Relaxed surfaces of CsAg7Bi8F32 (P4/mmm)

Miller indices refer to the conventional cell with roughly a = 7.9 Å, c = 11.9 Å. A slab's termination, or an adsorbate's site, needn't be the most stable one. Unless it was free, the lattice is the bulk crystal's, which may come from another functional.

A (101) slab (14 Ag, 16 Bi, 2 Cs and 64 F atoms), relaxed in r2SCAN with the first 46 atoms held:
96
Lattice="7.937 0 0 0 14.3299 0 0 0 28.2348" pbc="T T F"
F 0 8.228 11.638
F 2.002 11.379 11.562
F 5.935 11.379 11.562
F 0 0.785 11.672
F 3.969 0.785 11.685
F 3.969 8.089 11.697
Bi 2.007 1.874 12.415
Bi 5.93 1.874 12.415
Cs 0 5.538 12.442
Ag 3.969 5.538 12.442
Ag 0 12.703 12.442
Ag 3.969 12.703 12.442
Bi 2.007 9.201 12.469
Bi 5.93 9.201 12.469
F 0 2.847 13.246
F 3.969 2.987 13.187
F 0 10.29 13.212
F 3.969 10.29 13.199
F 2.002 14.026 13.322
F 5.935 14.026 13.322
F 2.16 7.032 13.436
F 5.777 7.032 13.436
F 2.033 1.915 14.798
F 5.904 1.915 14.798
F 1.992 9.187 14.87
F 5.945 9.187 14.87
F 0 12.925 14.964
F 3.969 12.937 14.959
F 3.969 5.836 15.083
F 0 5.836 15.235
Ag 0 3.339 15.746
Ag 3.969 3.339 15.746
Ag 0 10.504 15.746
Ag 3.969 10.504 15.746
Bi 2.007 14.031 15.682
Bi 5.93 14.031 15.682
Bi 2.007 6.978 15.811
Bi 5.93 6.978 15.811
F 0 0.843 16.258
F 3.969 0.843 16.41
F 0 8.084 16.528
F 3.969 8.072 16.533
F 1.992 11.822 16.622
F 5.945 11.822 16.622
F 2.033 4.764 16.694
F 5.904 4.764 16.694
F 0 4.012 7.761
F 3.969 10.58 8.188
F 0 10.225 8.419
F 3.969 2.739 8.49
F 1.968 13.437 8.48
F 5.969 13.437 8.48
F 3.969 5.261 8.95
Ag 3.969 0.478 9.093
Bi 1.938 3.995 9.105
Bi 5.999 3.995 9.105
Ag 0 7.918 9.186
Bi 2.013 11.378 9.227
Bi 5.924 11.378 9.227
Ag 0 0.381 9.262
F 1.501 6.082 9.547
F 6.436 6.082 9.547
Ag 3.969 7.462 9.452
F 0 12.308 10.03
F 3.969 12.365 10.038
F 1.909 1.756 10.052
F 6.028 1.756 10.052
F 2.148 9.146 10.107
F 5.789 9.146 10.107
F 0 3.649 10.286
F 2.44 4.054 11.28
F 5.497 4.054 11.28
F 3.969 3.791 18.114
F 2.011 6.998 18.139
F 5.926 6.998 18.139
F 0 10.699 18.134
F 3.969 10.687 18.127
F 2.1 14.021 18.067
F 5.837 14.021 18.067
F 0 3.67 18.228
Ag 3.969 1.287 18.821
Bi 2.003 11.673 18.925
Bi 5.934 11.673 18.925
Bi 2.005 4.727 18.97
Bi 5.932 4.727 18.97
Ag 0 8.267 19.064
Ag 3.969 8.267 19.105
F 1.999 9.632 19.693
F 5.938 9.632 19.693
Cs 0 1.003 19.786
F 0 5.766 19.843
F 2.26 2.736 19.855
F 5.677 2.736 19.855
F 3.969 5.747 19.854
F 0 12.44 20.029
F 3.969 12.479 19.976

A (100) slab (14 Ag, 16 Bi, 2 Cs and 64 F atoms), relaxed in r2SCAN with the first 36 atoms held:
96
Lattice="7.937 0 0 0 11.931 0 0 0 32.2541" pbc="T T F"
F 0 1.795 13.967
F 0 10.136 13.967
F 3.969 1.711 14.094
Bi 2.007 3.065 14.12
Bi 5.93 3.065 14.12
F 0 4.384 14.135
F 3.969 4.376 14.125
F 0 7.547 14.135
F 3.969 7.555 14.125
Bi 2.007 8.866 14.12
Bi 5.93 8.866 14.12
F 3.969 10.22 14.094
Cs 0 0 16.127
Ag 3.969 0 16.127
F 2.16 1.795 16.127
F 5.777 1.795 16.127
F 1.992 4.384 16.127
F 5.945 4.384 16.127
Ag 0 5.966 16.127
Ag 3.969 5.966 16.127
F 1.992 7.547 16.127
F 5.945 7.547 16.127
F 2.16 10.136 16.127
F 5.777 10.136 16.127
Bi 2.007 3.065 18.134
Bi 5.93 3.065 18.134
F 0 4.384 18.119
F 3.969 4.376 18.129
F 0 7.547 18.119
F 3.969 7.555 18.129
Bi 2.007 8.866 18.134
Bi 5.93 8.866 18.134
F 3.969 1.711 18.16
F 3.969 10.22 18.16
F 0 1.795 18.287
F 0 10.136 18.287
Cs 0 0 7.545
F 2.221 1.709 8.389
F 5.716 1.709 8.389
F 2.221 10.222 8.389
F 5.716 10.222 8.389
Ag 3.969 0 8.562
F 3.969 4.22 9.998
F 3.969 7.711 9.998
F 0 4.242 10.069
F 0 7.689 10.069
F 0 1.613 10.178
Bi 1.993 2.898 10.216
Bi 5.944 2.898 10.216
Bi 1.993 9.033 10.216
Bi 5.944 9.033 10.216
F 0 10.318 10.178
F 3.969 1.653 10.479
F 3.969 10.278 10.479
Ag 3.969 5.966 11.925
Ag 0 5.966 11.987
Ag 0 0 12.131
F 1.938 1.672 12.118
F 5.999 1.672 12.118
F 1.938 10.26 12.118
F 5.999 10.26 12.118
F 2.022 4.352 12.182
F 5.916 4.352 12.182
F 2.022 7.579 12.182
F 5.916 7.579 12.182
Ag 3.969 0 12.308
Ag 0 5.966 20.034
F 2.029 1.685 20.067
F 5.908 1.685 20.067
F 1.993 4.329 20.149
F 5.944 4.329 20.149
Ag 3.969 5.966 20.067
F 1.993 7.602 20.149
F 5.944 7.602 20.149
F 2.029 10.246 20.067
F 5.908 10.246 20.067
Ag 0 0 20.315
Ag 3.969 0 20.261
F 0 4.278 21.854
F 3.969 4.278 21.86
F 0 7.653 21.854
F 3.969 7.653 21.86
Bi 1.988 3.048 22.038
Bi 5.949 3.048 22.038
Bi 1.988 8.883 22.038
Bi 5.949 8.883 22.038
F 0 1.691 22.189
F 3.969 1.712 22.247
F 0 10.24 22.189
F 3.969 10.219 22.247
F 1.987 4.473 23.725
F 5.95 4.473 23.725
Ag 0 5.966 23.731
Ag 3.969 5.966 23.749
F 1.987 7.458 23.725
F 5.95 7.458 23.725
